Relaxed structures from a DFT study of Al on Ni's site paired with one Ni vacancy in Ni2Al3 (P-3m1)

They can include metastable forms and reference structures, such as a clean host or a free molecule. Learned potentials proposed many of the starting structures, and made any amorphous part.

A periodic cell (81 Al and 54 Ni atoms), relaxed in r2SCAN:
135
Lattice="-6.009 -10.4079 0 -12.018 0 0 0 0 -14.5993" pbc="T T T"
Ni -14.021 -8.095 -13.887
Ni -10.015 -8.095 -13.887
Ni -6.009 -8.095 -13.887
Ni -12.018 -4.626 -13.887
Ni -8.012 -4.626 -13.887
Ni -4.006 -4.626 -13.887
Ni -10.015 -1.156 -13.887
Ni -6.009 -1.156 -13.887
Ni -2.003 -1.156 -13.887
Al -16.024 -9.251 -12.887
Al -12.018 -9.251 -12.887
Al -8.012 -9.251 -12.887
Al -14.021 -5.782 -12.887
Al -10.015 -5.782 -12.887
Al -6.009 -5.782 -12.887
Al -12.018 -2.313 -12.887
Al -8.012 -2.313 -12.887
Al -4.006 -2.313 -12.887
Al -14.021 -8.095 -11.444
Al -10.015 -8.095 -11.444
Al -6.009 -8.095 -11.444
Al -12.018 -4.626 -11.444
Al -8.012 -4.626 -11.444
Al -4.006 -4.626 -11.444
Al -10.015 -1.156 -11.444
Al -6.009 -1.156 -11.444
Al -2.003 -1.156 -11.444
Ni -16.024 -9.251 -10.445
Ni -12.018 -9.251 -10.445
Ni -8.012 -9.251 -10.445
Ni -14.021 -5.782 -10.445
Ni -10.015 -5.782 -10.445
Ni -6.009 -5.782 -10.445
Ni -12.018 -2.313 -10.445
Ni -8.012 -2.313 -10.445
Ni -4.006 -2.313 -10.445
Al -12.018 -6.939 -9.733
Al -8.012 -6.939 -9.733
Al -4.006 -6.939 -9.733
Al -10.015 -3.469 -9.733
Al -6.009 -3.469 -9.733
Al -2.003 -3.469 -9.733
Al -8.012 0 -9.733
Al -4.006 0 -9.733
Al 0 0 -9.733
Ni -14.021 -8.095 -9.02
Ni -10.015 -8.095 -9.02
Ni -6.009 -8.095 -9.02
Ni -12.018 -4.626 -9.02
Ni -8.012 -4.626 -9.02
Ni -4.006 -4.626 -9.02
Ni -10.015 -1.156 -9.02
Ni -6.009 -1.156 -9.02
Ni -2.003 -1.156 -9.02
Al -16.024 -9.251 -8.021
Al -12.018 -9.251 -8.021
Al -8.012 -9.251 -8.021
Al -14.021 -5.782 -8.021
Al -10.015 -5.782 -8.021
Al -6.009 -5.782 -8.021
Al -12.018 -2.313 -8.021
Al -8.012 -2.313 -8.021
Al -4.006 -2.313 -8.021
Al -14.021 -8.095 -6.578
Al -10.015 -8.095 -6.578
Al -6.009 -8.095 -6.578
Al -12.018 -4.626 -6.578
Al -8.012 -4.626 -6.578
Al -4.006 -4.626 -6.578
Al -10.015 -1.156 -6.578
Al -6.009 -1.156 -6.578
Al -2.003 -1.156 -6.578
Ni -16.024 -9.251 -5.579
Ni -12.018 -9.251 -5.579
Ni -8.012 -9.251 -5.579
Ni -14.021 -5.782 -5.579
Ni -10.015 -5.782 -5.579
Ni -6.009 -5.782 -5.579
Ni -12.018 -2.313 -5.579
Ni -8.012 -2.313 -5.579
Ni -4.006 -2.313 -5.579
Al -12.018 -6.939 -4.866
Al -8.012 -6.939 -4.866
Al -4.006 -6.939 -4.866
Al -10.015 -3.469 -4.866
Al -6.009 -3.469 -4.866
Al -2.003 -3.469 -4.866
Al -8.012 0 -4.866
Al -4.006 0 -4.866
Al 0 0 -4.866
Ni -14.021 -8.095 -4.154
Ni -10.015 -8.095 -4.154
Ni -6.009 -8.095 -4.154
Ni -12.018 -4.626 -4.154
Ni -8.012 -4.626 -4.154
Ni -4.006 -4.626 -4.154
Ni -10.015 -1.156 -4.154
Ni -6.009 -1.156 -4.154
Ni -2.003 -1.156 -4.154
Al -16.024 -9.251 -3.155
Al -12.018 -9.251 -3.155
Al -8.012 -9.251 -3.155
Al -14.021 -5.782 -3.155
Al -10.015 -5.782 -3.155
Al -6.009 -5.782 -3.155
Al -12.018 -2.313 -3.155
Al -8.012 -2.313 -3.155
Al -4.006 -2.313 -3.155
Al -14.021 -8.095 -1.712
Al -10.015 -8.095 -1.712
Al -6.009 -8.095 -1.712
Al -12.018 -4.626 -1.712
Al -8.012 -4.626 -1.712
Al -4.006 -4.626 -1.712
Al -10.015 -1.156 -1.712
Al -6.009 -1.156 -1.712
Al -2.003 -1.156 -1.712
Ni -16.024 -9.251 -0.712
Ni -12.018 -9.251 -0.712
Ni -8.012 -9.251 -0.712
Ni -14.021 -5.782 -0.712
Ni -10.015 -5.782 -0.712
Ni -6.009 -5.782 -0.712
Ni -12.018 -2.313 -0.712
Ni -8.012 -2.313 -0.712
Ni -4.006 -2.313 -0.712
Al -12.018 -6.939 0
Al -8.012 -6.939 0
Al -4.006 -6.939 0
Al -10.015 -3.469 0
Al -6.009 -3.469 0
Al -2.003 -3.469 0
Al -8.012 0 0
Al -4.006 0 0
Al 0 0 0

A periodic cell (82 Al and 52 Ni atoms), relaxed in r2SCAN:
134
Lattice="-6.009 -10.4079 0 -12.018 0 0 0 0 -14.5993" pbc="T T T"
Al -4.017 -0.006 -14.588
Ni -14.024 -8.095 -13.884
Ni -10.015 -8.098 -13.882
Ni -6.01 -8.095 -13.89
Ni -12.019 -4.626 -13.925
Ni -8.014 -4.627 -13.877
Ni -4.007 -4.628 -13.884
Ni -10.018 -1.157 -13.877
Ni -6.035 -1.171 -13.866
Ni -2.006 -1.155 -13.882
Al -16.033 -9.219 -12.905
Al -12.02 -9.241 -12.893
Al -8.004 -9.246 -12.894
Al -14.046 -5.796 -12.893
Al -10.012 -5.804 -12.9
Al -5.986 -5.805 -12.905
Al -12.035 -2.299 -12.9
Al -8.051 -2.335 -12.88
Al -3.998 -2.32 -12.893
Al -12.024 -4.629 -11.587
Al -7.974 -4.724 -11.467
Al -10.082 -1.074 -11.467
Al -5.982 -1.141 -11.452
Al -14.035 -8.117 -11.445
Al -9.999 -8.115 -11.446
Al -6.006 -8.093 -11.443
Al -4.032 -4.626 -11.445
Al -2.012 -1.132 -11.446
Ni -12.041 -9.312 -10.455
Ni -4.071 -2.302 -10.455
Ni -16.008 -9.262 -10.449
Ni -8.012 -9.251 -10.447
Ni -6.01 -5.762 -10.449
Ni -13.955 -5.744 -10.404
Ni -10.056 -5.706 -10.396
Ni -11.972 -2.386 -10.396
Al -9.716 -3.296 -9.966
Al -12.01 -7.048 -9.864
Al -2.094 -3.407 -9.863
Al -16.021 -6.936 -9.761
Al -10.004 -10.401 -9.72
Al -6.02 -10.393 -9.748
Al -8.005 -6.956 -9.748
Al -6.056 -3.449 -9.679
Al -8.018 -0.051 -9.679
Al -11.927 -4.573 -9.091
Ni -14.019 -8.092 -9.021
Ni -10.013 -8.096 -9.019
Ni -6.002 -8.091 -9.022
Ni -8.001 -4.657 -9.018
Ni -4.002 -4.625 -9.021
Ni -2.003 -1.153 -9.019
Ni -10.037 -1.131 -9.018
Ni -5.99 -1.145 -9.02
Al -8.005 -2.309 -8.081
Al -16.032 -9.235 -8.019
Al -12.018 -9.249 -8.02
Al -8.003 -9.246 -8.019
Al -9.869 -5.872 -7.967
Al -14.12 -5.839 -7.988
Al -5.999 -5.797 -8.019
Al -4.004 -2.314 -8.02
Al -12.023 -2.141 -7.967
Al -14.014 -8.123 -6.567
Al -10.022 -8.135 -6.558
Al -6.009 -8.095 -6.571
Al -7.979 -4.589 -6.569
Al -4.027 -4.605 -6.567
Al -6.019 -1.162 -6.578
Al -9.967 -1.146 -6.569
Al -2.041 -1.142 -6.558
Al -12.01 -4.621 -6.505
Ni -16.02 -9.25 -5.574
Ni -12.019 -9.256 -5.573
Ni -8.013 -9.252 -5.576
Ni -14.014 -5.778 -5.583
Ni -10.013 -5.781 -5.575
Ni -6.006 -5.779 -5.574
Ni -12.016 -2.312 -5.575
Ni -8.008 -2.311 -5.579
Ni -4.011 -2.311 -5.573
Al -16.021 -6.937 -4.871
Al -12.016 -6.944 -4.851
Al -8.011 -6.938 -4.872
Al -10.007 -3.464 -4.853
Al -6.01 -3.467 -4.85
Al -2.007 -3.465 -4.851
Al -8.01 -0.002 -4.85
Al 0.001 0.001 -4.872
Al -4.009 -0.002 -4.845
Ni -14.02 -8.092 -4.151
Ni -6.009 -8.095 -4.154
Ni -8.012 -4.629 -4.152
Ni -4.003 -4.626 -4.151
Ni -10.018 -1.154 -4.152
Ni -10.015 -8.095 -4.147
Ni -12.016 -4.625 -4.13
Ni -6.008 -1.156 -4.149
Ni -2.003 -1.156 -4.147
Al -16.027 -9.249 -3.154
Al -8.01 -9.25 -3.153
Al -14.025 -5.785 -3.154
Al -10.009 -5.786 -3.151
Al -6.009 -5.785 -3.154
Al -12.018 -2.305 -3.151
Al -8.013 -2.313 -3.152
Al -12.019 -9.255 -3.148
Al -4.009 -2.312 -3.148
Al -14.022 -8.097 -1.71
Al -10.016 -8.101 -1.706
Al -6.013 -8.097 -1.712
Al -12.02 -4.627 -1.72
Al -8.011 -4.627 -1.709
Al -4.008 -4.625 -1.71
Al -10.016 -1.155 -1.709
Al -6.014 -1.159 -1.702
Al -2.009 -1.154 -1.706
Ni -16.026 -9.253 -0.715
Ni -12.023 -9.257 -0.706
Ni -8.017 -9.254 -0.709
Ni -14.023 -5.783 -0.715
Ni -10.014 -5.785 -0.715
Ni -6.012 -5.783 -0.715
Ni -12.02 -2.31 -0.715
Ni -8.017 -2.316 -0.712
Ni -4.014 -2.314 -0.706
Al -12.021 -6.942 -0.005
Al -8.013 -6.939 -0.007
Al -4.006 -6.938 -0.023
Al -10.018 -3.471 -0.016
Al -6.014 -3.474 -0.001
Al -2.007 -3.47 -0.004
Al -8.019 -0.001 -0.001
Al -0.001 0 -0.007

A periodic cell (82 Al and 52 Ni atoms), relaxed in r2SCAN:
134
Lattice="-6.009 -10.4079 0 -12.018 0 0 0 0 -14.5993" pbc="T T T"
Al -14.023 -10.406 -14.596
Al -10.016 -10.406 -14.597
Al -12.019 -6.939 -14.593
Al -10.015 -3.467 -14.593
Al -6.01 -3.468 -14.596
Al -2.006 -3.467 -14.593
Ni -14.024 -8.089 -13.883
Ni -10.015 -8.089 -13.883
Ni -6.01 -8.094 -13.892
Ni -12.019 -4.624 -13.906
Ni -8.017 -4.628 -13.883
Ni -4.004 -4.628 -13.883
Ni -10.022 -1.156 -13.883
Ni -6.01 -1.155 -13.896
Ni -1.999 -1.156 -13.883
Al -16.037 -9.243 -12.898
Al -12.019 -9.249 -12.894
Al -8.002 -9.243 -12.898
Al -14.039 -5.79 -12.891
Al -10 -5.79 -12.891
Al -6.01 -5.794 -12.898
Al -12.019 -2.292 -12.891
Al -8.014 -2.312 -12.894
Al -4.006 -2.312 -12.894
Al -12.019 -4.624 -11.556
Al -6.01 -1.155 -11.464
Al -14.04 -8.115 -11.45
Al -9.999 -8.115 -11.45
Al -6.01 -8.094 -11.447
Al -7.986 -4.629 -11.45
Al -4.035 -4.629 -11.45
Al -10.007 -1.129 -11.45
Al -2.014 -1.129 -11.45
Ni -12.019 -9.298 -10.46
Ni -16.027 -9.249 -10.451
Ni -8.012 -9.249 -10.451
Ni -6.01 -5.783 -10.451
Ni -7.972 -2.287 -10.46
Ni -4.049 -2.287 -10.46
Ni -13.965 -5.748 -10.384
Ni -10.074 -5.748 -10.384
Ni -12.019 -2.378 -10.384
Al -12.019 -7.059 -9.867
Al -9.911 -3.407 -9.867
Al -2.11 -3.407 -9.867
Al -6.01 -10.402 -9.759
Al -8.01 -6.939 -9.759
Al -4.011 -6.939 -9.759
Al -14.027 -10.404 -9.715
Al -10.012 -10.404 -9.715
Al -6.01 -3.473 -9.715
Ni -14.026 -8.093 -9.019
Ni -10.013 -8.093 -9.019
Ni -6.01 -8.094 -9.02
Al -12.019 -4.624 -9.021
Ni -8.012 -4.628 -9.019
Ni -4.008 -4.628 -9.019
Ni -10.019 -1.153 -9.019
Ni -6.011 -1.155 -9.027
Ni -2.002 -1.152 -9.019
Al -12.019 -9.255 -8.023
Al -16.036 -9.244 -8.024
Al -8.003 -9.244 -8.024
Al -14.16 -5.86 -7.962
Al -9.879 -5.86 -7.962
Al -6.01 -5.793 -8.024
Al -8.009 -2.309 -8.023
Al -4.012 -2.309 -8.023
Al -12.02 -2.152 -7.962
Al -14.02 -8.14 -6.563
Al -10.019 -8.14 -6.563
Al -6.01 -8.094 -6.574
Al -7.974 -4.599 -6.563
Al -4.046 -4.599 -6.563
Al -6.01 -1.155 -6.573
Al -9.975 -1.134 -6.563
Al -2.046 -1.134 -6.563
Al -12.019 -4.625 -6.365
Ni -16.023 -9.252 -5.572
Ni -12.019 -9.258 -5.574
Ni -8.016 -9.252 -5.572
Ni -14.045 -5.794 -5.574
Ni -9.994 -5.794 -5.574
Ni -6.01 -5.777 -5.572
Ni -12.019 -2.286 -5.574
Ni -8.007 -2.308 -5.574
Ni -4.014 -2.308 -5.574
Al -6.01 -10.394 -4.871
Al -12.019 -6.908 -4.889
Al -8.002 -6.944 -4.871
Al -4.019 -6.944 -4.871
Al -13.997 -3.483 -4.889
Al -10.042 -3.483 -4.889
Al -14.024 -10.406 -4.835
Al -10.015 -10.406 -4.835
Al -6.01 -3.469 -4.835
Ni -6.01 -8.094 -4.154
Ni -14.007 -8.074 -4.147
Ni -10.032 -8.074 -4.147
Ni -8.038 -4.62 -4.147
Ni -3.983 -4.62 -4.147
Ni -10.026 -1.179 -4.147
Ni -6.01 -1.155 -4.148
Ni -1.995 -1.179 -4.147
Al -16.026 -9.25 -3.154
Al -12.019 -9.247 -3.152
Al -8.013 -9.25 -3.154
Al -14.069 -5.808 -3.151
Al -9.97 -5.808 -3.151
Al -6.01 -5.781 -3.154
Al -12.019 -2.258 -3.151
Al -8.016 -2.313 -3.152
Al -4.005 -2.313 -3.152
Al -14.022 -8.108 -1.705
Al -10.017 -8.108 -1.705
Al -6.01 -8.094 -1.714
Al -12.019 -4.624 -1.715
Al -8.001 -4.617 -1.705
Al -4.02 -4.617 -1.705
Al -6.01 -1.155 -1.713
Al -10.004 -1.148 -1.705
Al -2.017 -1.148 -1.705
Ni -16.026 -9.25 -0.712
Ni -12.019 -9.249 -0.71
Ni -8.013 -9.25 -0.712
Ni -14.013 -5.775 -0.727
Ni -10.026 -5.775 -0.727
Ni -6.01 -5.781 -0.712
Ni -12.019 -2.322 -0.727
Ni -8.015 -2.312 -0.71
Ni -4.006 -2.312 -0.71
Al -8.016 -6.936 -0.017
Al -4.005 -6.936 -0.017
Al -0.001 -0.002 -0.017

A periodic cell (82 Al and 52 Ni atoms), relaxed in r2SCAN:
134
Lattice="-6.009 -10.4079 0 -12.018 0 0 0 0 -14.5993" pbc="T T T"
Al -12.017 -6.94 -14.598
Al -10.01 -3.469 -14.596
Al -6.009 -3.471 -14.596
Al -8.012 0 -14.598
Ni -14.022 -8.094 -13.881
Ni -10.011 -8.091 -13.882
Ni -6.009 -8.094 -13.889
Ni -12.016 -4.625 -13.921
Ni -8.01 -4.628 -13.876
Ni -4.005 -4.628 -13.883
Ni -10.016 -1.157 -13.882
Ni -6.008 -1.157 -13.899
Ni -1.999 -1.155 -13.882
Al -16.032 -9.248 -12.899
Al -12.018 -9.249 -12.897
Al -8.001 -9.245 -12.896
Al -14.041 -5.795 -12.893
Al -9.98 -5.787 -12.883
Al -6.018 -5.788 -12.892
Al -12.017 -2.289 -12.889
Al -8.011 -2.326 -12.889
Al -4.003 -2.313 -12.893
Al -12.024 -4.625 -11.584
Al -14.039 -8.12 -11.452
Al -10.001 -8.124 -11.451
Al -4.028 -4.629 -11.453
Al -6.003 -1.151 -11.468
Al -6.004 -8.103 -11.45
Al -7.977 -4.632 -11.384
Al -10.007 -1.131 -11.449
Al -2.014 -1.129 -11.446
Ni -12.016 -9.303 -10.458
Ni -5.987 -5.795 -10.452
Ni -7.969 -2.26 -10.463
Ni -4.053 -2.29 -10.458
Ni -16.027 -9.254 -10.448
Ni -8.009 -9.249 -10.449
Ni -10.087 -5.756 -10.396
Ni -13.96 -5.745 -10.393
Ni -12.01 -2.388 -10.389
Al -12.023 -7.068 -9.868
Al -9.85 -3.444 -9.877
Al -2.113 -3.407 -9.866
Al -6.006 -10.404 -9.752
Al -16.016 -6.947 -9.762
Al -8.006 -6.893 -9.803
Al -6.059 -3.501 -9.755
Al -14.027 -10.391 -9.717
Al -10.011 -10.403 -9.709
Al -11.989 -4.613 -9.076
Ni -14.024 -8.092 -9.021
Ni -9.99 -8.072 -9.02
Ni -6.026 -8.076 -9.023
Ni -4.035 -4.624 -9.019
Ni -10.008 -1.184 -9.017
Ni -6.017 -1.179 -9.026
Ni -2.001 -1.152 -9.017
Al -12.014 -9.256 -8.027
Al -16.036 -9.248 -8.025
Al -8.003 -9.241 -8.025
Al -14.154 -5.853 -7.976
Al -9.889 -5.859 -7.98
Al -5.973 -5.816 -8.022
Al -8.003 -2.257 -8.021
Al -4.014 -2.312 -8.028
Al -12.025 -2.157 -7.97
Al -14.014 -8.13 -6.566
Al -10.022 -8.136 -6.563
Al -6.008 -8.107 -6.571
Al -4.025 -4.596 -6.559
Al -9.991 -1.138 -6.559
Al -5.995 -1.147 -6.571
Al -2.042 -1.14 -6.563
Al -12.025 -4.622 -6.496
Al -7.98 -4.602 -6.545
Ni -16.022 -9.251 -5.574
Ni -12.017 -9.252 -5.576
Ni -8.012 -9.248 -5.575
Ni -14.02 -5.781 -5.578
Ni -10.004 -5.773 -5.589
Ni -6.015 -5.776 -5.586
Ni -12.017 -2.313 -5.575
Ni -8.006 -2.319 -5.588
Ni -4.011 -2.31 -5.575
Al -12.014 -6.941 -4.855
Al -8.01 -6.938 -4.858
Al -4.007 -6.936 -4.875
Al -8.009 -0.003 -4.852
Al -0.001 0.001 -4.868
Al -10.015 -10.407 -4.844
Al -10.01 -3.464 -4.839
Al -6.007 -3.466 -4.834
Al -2.007 -3.464 -4.85
Ni -14.021 -8.093 -4.153
Ni -10.013 -8.089 -4.151
Ni -6.008 -8.092 -4.154
Ni -4.005 -4.627 -4.15
Ni -6.01 -1.156 -4.151
Ni -12.015 -4.625 -4.128
Ni -8.011 -4.626 -4.137
Ni -10.014 -1.156 -4.15
Ni -2.001 -1.155 -4.149
Al -16.024 -9.248 -3.154
Al -12.019 -9.248 -3.152
Al -8.008 -9.249 -3.152
Al -14.025 -5.786 -3.152
Al -10.009 -5.784 -3.151
Al -6.007 -5.785 -3.153
Al -8.012 -2.312 -3.151
Al -12.018 -2.306 -3.149
Al -4.003 -2.312 -3.15
Al -14.02 -8.095 -1.708
Al -10.014 -8.093 -1.709
Al -6.008 -8.094 -1.712
Al -12.015 -4.626 -1.716
Al -8.01 -4.625 -1.702
Al -4.006 -4.625 -1.709
Al -10.012 -1.156 -1.708
Al -6.009 -1.156 -1.713
Al -2.003 -1.155 -1.708
Ni -16.023 -9.251 -0.713
Ni -8.011 -9.251 -0.712
Ni -12.017 -9.25 -0.713
Ni -14.022 -5.783 -0.713
Ni -10.014 -5.784 -0.709
Ni -6.005 -5.783 -0.71
Ni -12.017 -2.311 -0.712
Ni -8.011 -2.31 -0.709
Ni -4.004 -2.313 -0.712
Al -10.013 -10.407 0.001
Al -6.008 -10.407 -0.011
Al -8.009 -6.936 -0.008
Al -4.006 -6.939 -0.009
Al -2.003 -3.468 -0.001

A periodic cell (82 Al and 52 Ni atoms), relaxed in r2SCAN:
134
Lattice="-6.009 -10.4079 0 -12.018 0 0 0 0 -14.5993" pbc="T T T"
Ni -14.024 -8.093 -13.883
Ni -10.013 -8.096 -13.886
Ni -6.01 -8.094 -13.889
Ni -12.021 -4.624 -13.922
Ni -8.011 -4.627 -13.886
Ni -4.006 -4.628 -13.881
Ni -10.018 -1.155 -13.883
Ni -6.009 -1.157 -13.898
Ni -2.001 -1.155 -13.881
Al -16.036 -9.244 -12.899
Al -12.016 -9.25 -12.895
Al -8.005 -9.245 -12.898
Al -14.041 -5.793 -12.891
Al -9.995 -5.794 -12.895
Al -6.011 -5.792 -12.898
Al -12.019 -2.29 -12.891
Al -8.013 -2.316 -12.895
Al -4.006 -2.313 -12.895
Al -12.02 -4.625 -11.579
Al -14.042 -8.121 -11.452
Al -6.008 -1.157 -11.464
Al -10.003 -1.125 -11.452
Al -9.995 -8.118 -11.449
Al -6.012 -8.094 -11.447
Al -7.982 -4.632 -11.449
Al -4.038 -4.626 -11.448
Al -2.019 -1.129 -11.448
Ni -12.018 -9.3 -10.46
Ni -16.028 -9.249 -10.45
Ni -7.97 -2.289 -10.46
Ni -4.05 -2.288 -10.456
Ni -8.014 -9.248 -10.447
Ni -6.014 -5.782 -10.447
Ni -13.959 -5.747 -10.392
Ni -10.072 -5.749 -10.401
Ni -12.017 -2.384 -10.392
Al -12.018 -7.063 -9.887
Al -9.907 -3.407 -9.887
Al -2.108 -3.409 -9.864
Al -6.009 -10.404 -9.759
Al -8.013 -6.938 -9.757
Al -4.01 -6.94 -9.759
Al -14.029 -10.403 -9.717
Al -10.012 -10.4 -9.708
Al -6.015 -3.476 -9.708
Al -12.006 -4.633 -9.057
Ni -14.024 -8.091 -9.02
Ni -10.015 -8.081 -9.003
Ni -6.011 -8.094 -9.023
Ni -8.024 -4.633 -9.003
Ni -4.009 -4.628 -9.02
Ni -10.021 -1.156 -9.02
Ni -6.011 -1.156 -9.025
Ni -2.002 -1.152 -9.02
Al -12.034 -9.262 -8.027
Al -7.99 -9.253 -8.025
Al -16.034 -9.246 -8.02
Al -14.164 -5.854 -7.972
Al -9.901 -5.848 -7.952
Al -5.997 -5.801 -8.025
Al -8.011 -2.294 -8.027
Al -4.011 -2.31 -8.02
Al -12.027 -2.154 -7.972
Al -10.022 -8.193 -6.568
Al -14.013 -8.127 -6.56
Al -6.011 -8.094 -6.571
Al -7.931 -4.571 -6.568
Al -4.039 -4.605 -6.56
Al -6.012 -1.155 -6.571
Al -9.983 -1.147 -6.56
Al -2.037 -1.138 -6.56
Al -12.025 -4.622 -6.493
Ni -16.024 -9.252 -5.577
Ni -12.01 -9.233 -5.573
Ni -8.021 -9.227 -5.575
Ni -13.992 -5.789 -5.576
Ni -6.035 -5.787 -5.575
Ni -11.997 -2.335 -5.576
Ni -8.025 -2.329 -5.573
Ni -4.009 -2.311 -5.574
Al -4.006 -6.936 -4.877
Al -2.016 -3.462 -4.858
Al -8.009 -0.002 -4.855
Al -0.003 -0.002 -4.877
Al -11.977 -6.923 -4.805
Al -8.062 -6.91 -4.838
Al -10.008 -3.512 -4.805
Al -5.996 -3.46 -4.839
Al -4.008 -0.016 -4.839
Ni -14.021 -8.094 -4.15
Ni -10.015 -8.119 -4.151
Ni -6.012 -8.093 -4.156
Ni -7.991 -4.614 -4.151
Ni -4.003 -4.63 -4.151
Ni -10.016 -1.157 -4.15
Ni -6.012 -1.155 -4.151
Ni -1.998 -1.157 -4.151
Ni -12.041 -4.613 -4.125
Al -8.004 -9.255 -3.152
Al -16.028 -9.249 -3.156
Al -10.01 -5.785 -3.232
Al -6.002 -5.788 -3.152
Al -12.024 -9.257 -3.147
Al -14.035 -5.786 -3.148
Al -12.022 -2.299 -3.148
Al -8.01 -2.305 -3.147
Al -4.003 -2.315 -3.149
Al -14.022 -8.095 -1.71
Al -10.015 -8.079 -1.717
Al -6.009 -8.095 -1.714
Al -12.003 -4.635 -1.722
Al -8.026 -4.634 -1.717
Al -4.007 -4.625 -1.706
Al -10.015 -1.156 -1.71
Al -6.007 -1.158 -1.71
Al -2.005 -1.156 -1.706
Ni -16.024 -9.251 -0.713
Ni -12.018 -9.249 -0.712
Ni -8.013 -9.25 -0.713
Ni -14.022 -5.784 -0.712
Ni -10.014 -5.783 -0.722
Ni -6.011 -5.782 -0.713
Ni -12.017 -2.311 -0.712
Ni -8.014 -2.314 -0.712
Ni -4.005 -2.314 -0.714
Al -10.015 -10.406 -0.004
Al -6.01 -10.406 -0.013
Al -12.017 -6.939 -0.004
Al -8.014 -6.938 -0.017
Al -4.008 -6.939 -0.013
Al -10.014 -3.47 -0.004
Al -6.01 -3.471 -0.004
Al -2.004 -3.469 -0.004
Al -8.013 0.001 -0.001

A periodic cell (82 Al and 52 Ni atoms), relaxed in r2SCAN:
134
Lattice="-6.009 -10.4079 0 -12.018 0 0 0 0 -14.5993" pbc="T T T"
Al -14.025 -10.406 -14.594
Al -10.014 -10.406 -14.594
Al -6.011 -3.472 -14.594
Ni -14.009 -8.075 -13.884
Ni -10.03 -8.075 -13.884
Ni -6.011 -8.095 -13.891
Ni -8.037 -4.623 -13.884
Ni -3.984 -4.623 -13.884
Ni -10.026 -1.177 -13.884
Ni -6.011 -1.156 -13.896
Ni -1.995 -1.177 -13.884
Al -16.035 -9.246 -12.903
Al -12.02 -9.249 -12.899
Al -8.005 -9.246 -12.903
Al -14.112 -5.833 -12.879
Al -9.928 -5.833 -12.879
Al -6.011 -5.792 -12.903
Al -8.015 -2.313 -12.899
Al -4.006 -2.313 -12.899
Al -12.02 -2.21 -12.879
Al -12.02 -4.625 -11.658
Al -6.011 -8.095 -11.451
Al -6.011 -1.156 -11.466
Al -14.042 -8.142 -11.447
Al -9.997 -8.142 -11.447
Al -7.963 -4.618 -11.447
Al -4.059 -4.618 -11.447
Al -9.985 -1.115 -11.447
Al -2.036 -1.115 -11.447
Ni -12.02 -9.302 -10.461
Ni -7.969 -2.287 -10.461
Ni -4.052 -2.287 -10.461
Ni -16.028 -9.25 -10.448
Ni -8.012 -9.25 -10.448
Ni -6.011 -5.784 -10.448
Ni -13.956 -5.743 -10.412
Ni -10.083 -5.743 -10.411
Ni -12.02 -2.389 -10.411
Al -12.02 -7.068 -9.877
Al -9.904 -3.404 -9.877
Al -2.117 -3.404 -9.877
Al -8.015 -6.937 -9.767
Al -4.006 -6.937 -9.767
Al -0.002 -0.001 -9.767
Al -14.026 -10.405 -9.708
Al -10.013 -10.405 -9.708
Al -6.011 -3.473 -9.708
Al -12.02 -4.625 -9.103
Ni -14.026 -8.091 -9.021
Ni -10.014 -8.091 -9.021
Ni -6.011 -8.095 -9.027
Ni -8.015 -4.63 -9.021
Ni -4.006 -4.63 -9.021
Ni -10.021 -1.155 -9.021
Ni -6.011 -1.156 -9.024
Ni -2.001 -1.155 -9.021
Al -12.02 -9.254 -8.023
Al -16.038 -9.244 -8.022
Al -8.002 -9.244 -8.022
Al -14.153 -5.857 -7.978
Al -9.886 -5.857 -7.978
Al -6.011 -5.795 -8.022
Al -8.012 -2.311 -8.023
Al -4.01 -2.311 -8.023
Al -12.02 -2.162 -7.978
Al -14.017 -8.129 -6.563
Al -10.023 -8.129 -6.563
Al -6.011 -8.095 -6.573
Al -7.987 -4.603 -6.563
Al -4.034 -4.603 -6.563
Al -6.011 -1.156 -6.574
Al -9.984 -1.144 -6.563
Al -2.038 -1.144 -6.563
Al -12.02 -4.625 -6.5
Ni -16.025 -9.251 -5.575
Ni -12.02 -9.255 -5.575
Ni -8.014 -9.251 -5.575
Ni -14.023 -5.782 -5.577
Ni -10.017 -5.782 -5.576
Ni -6.011 -5.781 -5.575
Ni -12.02 -2.312 -5.576
Ni -8.01 -2.31 -5.575
Ni -4.011 -2.31 -5.575
Al -8.015 -6.937 -4.865
Al -4.006 -6.937 -4.865
Al -0.002 -0.001 -4.865
Al -12.02 -6.941 -4.846
Al -10.014 -3.467 -4.846
Al -6.011 -3.467 -4.845
Al -2.007 -3.467 -4.846
Al -8.012 0 -4.845
Al -4.009 0 -4.845
Ni -6.011 -8.095 -4.153
Ni -6.011 -1.156 -4.15
Ni -14.022 -8.091 -4.149
Ni -10.018 -8.091 -4.149
Ni -12.02 -4.625 -4.115
Ni -8.017 -4.626 -4.149
Ni -4.004 -4.626 -4.149
Ni -10.019 -1.159 -4.149
Ni -2.002 -1.159 -4.149
Al -16.028 -9.249 -3.155
Al -8.011 -9.249 -3.155
Al -6.011 -5.785 -3.155
Al -12.02 -9.251 -3.149
Al -14.009 -5.774 -3.14
Al -10.03 -5.774 -3.14
Al -12.02 -2.328 -3.14
Al -8.014 -2.313 -3.149
Al -4.007 -2.312 -3.149
Al -14.021 -8.101 -1.71
Al -10.018 -8.101 -1.71
Al -6.011 -8.095 -1.716
Al -8.009 -4.621 -1.71
Al -4.012 -4.621 -1.71
Al -10.011 -1.154 -1.71
Al -6.011 -1.156 -1.709
Al -2.011 -1.154 -1.71
Al -12.02 -4.625 -1.617
Ni -16.022 -9.253 -0.714
Ni -8.017 -9.253 -0.714
Ni -12.02 -9.246 -0.709
Ni -14.046 -5.795 -0.707
Ni -9.994 -5.795 -0.707
Ni -6.011 -5.778 -0.714
Ni -12.02 -2.286 -0.707
Ni -8.018 -2.315 -0.709
Ni -4.004 -2.315 -0.709
Al -6.011 -10.39 -0.02
Al -12.02 -6.879 -0.016
Al -7.999 -6.947 -0.02
Al -4.022 -6.947 -0.02
Al -13.971 -3.498 -0.016
Al -10.068 -3.498 -0.016
